Relaxed structures from a DFT study of CO adsorbed on bare NiAl(110)

They can include metastable forms and reference structures, such as a clean host or a free molecule. Learned potentials proposed many of the starting structures, and made any amorphous part.

A slab (Al32CNi32O), relaxed in r2SCAN+rVV10 with the first 32 atoms held:
66
Lattice="11.4299 0 0 -5.7149 8.0822 0 0 0 23" pbc="T T F"
Al 1.429 0 5
Al 4.286 0 5
Al 7.144 0 5
Al 10.001 0 5
Ni 0 2.021 5
Ni 2.857 2.021 5
Ni 5.715 2.021 5
Ni 8.572 2.021 5
Al -1.429 4.041 5
Al 1.429 4.041 5
Al 4.286 4.041 5
Al 7.144 4.041 5
Ni -2.857 6.062 5
Ni 0 6.062 5
Ni 2.857 6.062 5
Ni 5.715 6.062 5
Ni 0 0 7.021
Ni 2.857 0 7.021
Ni 5.715 0 7.021
Ni 8.572 0 7.021
Al -1.429 2.021 7.021
Al 1.429 2.021 7.021
Al 4.286 2.021 7.021
Al 7.144 2.021 7.021
Ni -2.857 4.041 7.021
Ni 0 4.041 7.021
Ni 2.857 4.041 7.021
Ni 5.715 4.041 7.021
Al -4.286 6.062 7.021
Al -1.429 6.062 7.021
Al 1.429 6.062 7.021
Al 4.286 6.062 7.021
Al 1.431 0.007 9.033
Al 4.287 0.008 9.033
Ni -0.011 2.026 9.007
Ni 5.728 2.025 9.011
Ni 8.569 2.011 9.018
Al -1.441 4.041 9.034
Al 7.155 4.042 9.034
Ni -2.854 6.072 9.018
Ni -0.013 6.057 9.011
Ni 5.725 6.057 9.007
Al 1.428 8.074 9.033
Al 4.284 8.076 9.033
Ni 2.858 2.048 9.061
Al 1.434 4.042 9.065
Al 4.281 4.041 9.064
Ni 2.857 6.035 9.061
Ni 0 0.001 10.944
Ni 2.857 0.007 10.941
Ni 5.715 0 10.945
Ni -0.048 4.038 10.933
Ni 5.761 4.045 10.932
Ni 2.857 8.076 10.941
Ni -2.858 4.042 10.954
Al 1.395 1.991 11.101
Al 4.324 1.99 11.104
Al 9.991 2.013 11.148
Al -4.277 6.07 11.148
Al 1.391 6.092 11.104
Al 4.319 6.093 11.102
Al 7.147 2.013 11.155
Ni 2.861 4.041 11.168
Al -1.433 6.071 11.155
C 2.853 4.042 12.918
O 2.846 4.042 14.065

A slab (Al32CNi32O), relaxed in rev-vdW-DF2 with the first 32 atoms held:
66
Lattice="11.5225 0 0 -5.7612 8.1476 0 0 0 23.1863" pbc="T T F"
Al 1.441 0 5.04
Al 4.321 0 5.04
Al 7.202 0 5.04
Al 10.082 0 5.04
Ni 0 2.037 5.04
Ni 2.88 2.037 5.04
Ni 5.761 2.037 5.04
Ni 8.641 2.037 5.04
Al -1.441 4.074 5.04
Al 1.441 4.074 5.04
Al 4.321 4.074 5.04
Al 7.202 4.074 5.04
Ni -2.88 6.111 5.04
Ni 0 6.111 5.04
Ni 2.88 6.111 5.04
Ni 5.761 6.111 5.04
Ni 0 0 7.078
Ni 2.88 0 7.078
Ni 5.761 0 7.078
Ni 8.641 0 7.078
Al -1.441 2.037 7.078
Al 1.441 2.037 7.078
Al 4.321 2.037 7.078
Al 7.202 2.037 7.078
Ni -2.88 4.074 7.078
Ni 0 4.074 7.078
Ni 2.88 4.074 7.078
Ni 5.761 4.074 7.078
Al -4.321 6.111 7.078
Al -1.441 6.111 7.078
Al 1.441 6.111 7.078
Al 4.321 6.111 7.078
Al 7.207 -0.001 9.142
Ni 0.009 2.03 9.075
Ni 2.884 2.045 9.087
Ni 5.749 2.03 9.079
Ni 8.64 2.005 9.136
Al -1.444 4.066 9.108
Al 1.442 4.078 9.108
Al 4.322 4.08 9.107
Al 7.201 4.065 9.108
Ni -2.884 6.099 9.087
Ni -0.011 6.114 9.074
Ni 2.881 6.139 9.136
Ni 5.774 6.114 9.078
Al -4.309 8.147 9.108
Al -1.454 8.146 9.107
Al 4.315 8.145 9.142
Ni 0.05 0.002 11.024
Ni -0.002 4.069 11.037
Ni 2.881 4.077 11.032
Ni 5.762 4.071 11.037
Ni 8.641 4.064 11.033
Ni -2.881 8.145 11.046
Ni -0.052 8.14 11.022
Al 1.452 2.043 11.249
Al -1.407 2.062 11.202
Al 7.161 2.064 11.204
Al -1.453 6.099 11.249
Al 1.403 6.074 11.197
Al 4.362 6.077 11.203
Al 4.317 2.043 11.257
Al 7.206 6.099 11.257
Ni 2.878 8.14 11.267
C 2.853 8.115 13.033
O 2.834 8.097 14.188

A slab (Al32CNi32O), relaxed in vdW-DF2 with the first 32 atoms held:
66
Lattice="11.7522 0 0 -5.8761 8.3101 0 0 0 23.6486" pbc="T T F"
Al 1.469 0 5.141
Al 4.407 0 5.141
Al 7.346 0 5.141
Al 10.283 0 5.141
Ni 0 2.078 5.141
Ni 2.938 2.078 5.141
Ni 5.876 2.078 5.141
Ni 8.814 2.078 5.141
Al -1.469 4.155 5.141
Al 1.469 4.155 5.141
Al 4.407 4.155 5.141
Al 7.346 4.155 5.141
Ni -2.938 6.233 5.141
Ni 0 6.233 5.141
Ni 2.938 6.233 5.141
Ni 5.876 6.233 5.141
Ni 0 0 7.219
Ni 2.938 0 7.219
Ni 5.876 0 7.219
Ni 8.814 0 7.219
Al -1.469 2.078 7.219
Al 1.469 2.078 7.219
Al 4.407 2.078 7.219
Al 7.346 2.078 7.219
Ni -2.938 4.155 7.219
Ni 0 4.155 7.219
Ni 2.938 4.155 7.219
Ni 5.876 4.155 7.219
Al -4.407 6.233 7.219
Al -1.469 6.233 7.219
Al 1.469 6.233 7.219
Al 4.407 6.233 7.219
Ni 0.007 2.07 9.24
Ni 5.867 2.071 9.243
Ni -0.008 6.239 9.24
Ni 5.886 6.239 9.243
Al 1.484 0 9.296
Al 4.392 0 9.296
Ni 8.812 2.045 9.311
Ni 2.942 2.087 9.255
Al 7.343 4.149 9.298
Al -1.471 4.15 9.298
Al 1.471 4.16 9.298
Al 4.409 4.161 9.298
Ni -2.942 6.223 9.255
Ni 2.94 6.265 9.312
Al 7.359 0.001 9.353
Al 4.393 8.309 9.354
Ni 0.065 0.006 11.258
Ni 2.938 0 11.284
Ni 8.814 4.146 11.268
Ni 0 4.154 11.273
Ni 2.938 4.163 11.268
Ni 5.876 4.155 11.273
Ni -0.066 8.304 11.258
Al -1.425 2.11 11.421
Al 7.293 2.111 11.424
Al 1.424 6.198 11.419
Al 4.459 6.199 11.425
Al 1.485 2.088 11.483
Al 4.402 2.088 11.492
Al -1.485 6.221 11.484
Al 7.351 6.221 11.492
Ni 2.937 8.309 11.582
C 2.929 8.3 13.39
O 2.922 8.293 14.545

A slab (Al32CNi32O), relaxed in RPBE with the first 32 atoms held:
66
Lattice="11.6665 0 0 -5.8332 8.2494 0 0 0 23.4761" pbc="T T F"
Al 1.459 0 5.104
Al 4.375 0 5.104
Al 7.292 0 5.104
Al 10.208 0 5.104
Ni 0 2.063 5.104
Ni 2.916 2.063 5.104
Ni 5.833 2.063 5.104
Ni 8.749 2.063 5.104
Al -1.459 4.125 5.104
Al 1.459 4.125 5.104
Al 4.375 4.125 5.104
Al 7.292 4.125 5.104
Ni -2.916 6.188 5.104
Ni 0 6.188 5.104
Ni 2.916 6.188 5.104
Ni 5.833 6.188 5.104
Ni 0 0 7.166
Ni 2.916 0 7.166
Ni 5.833 0 7.166
Ni 8.749 0 7.166
Al -1.459 2.063 7.166
Al 1.459 2.063 7.166
Al 4.375 2.063 7.166
Al 7.292 2.063 7.166
Ni -2.916 4.125 7.166
Ni 0 4.125 7.166
Ni 2.916 4.125 7.166
Ni 5.833 4.125 7.166
Al -4.375 6.188 7.166
Al -1.459 6.188 7.166
Al 1.459 6.188 7.166
Al 4.375 6.188 7.166
Al 1.472 0 9.226
Al 4.361 0 9.225
Ni 8.749 2.033 9.244
Ni 0.01 2.057 9.185
Ni 2.92 2.073 9.196
Ni 5.821 2.057 9.188
Al -1.46 4.118 9.227
Al 1.459 4.131 9.227
Al 4.377 4.132 9.227
Al 7.29 4.117 9.227
Ni -2.92 6.177 9.195
Ni -0.01 6.193 9.185
Ni 2.917 6.216 9.244
Ni 5.845 6.193 9.188
Al 7.298 0.001 9.265
Al 4.368 8.249 9.265
Ni 0.056 0.004 11.174
Ni 2.917 0 11.198
Ni 0 4.124 11.19
Ni 2.917 4.134 11.183
Ni 5.833 4.124 11.19
Ni 8.749 4.115 11.184
Ni -0.057 8.245 11.174
Al -1.423 2.089 11.322
Al 7.251 2.089 11.324
Al 1.422 6.159 11.321
Al 4.417 6.159 11.324
Al 1.471 2.072 11.367
Al 4.37 2.072 11.374
Al -1.471 6.177 11.367
Al 7.297 6.177 11.374
Ni 2.917 8.247 11.445
C 2.916 8.237 13.223
O 2.915 8.23 14.382
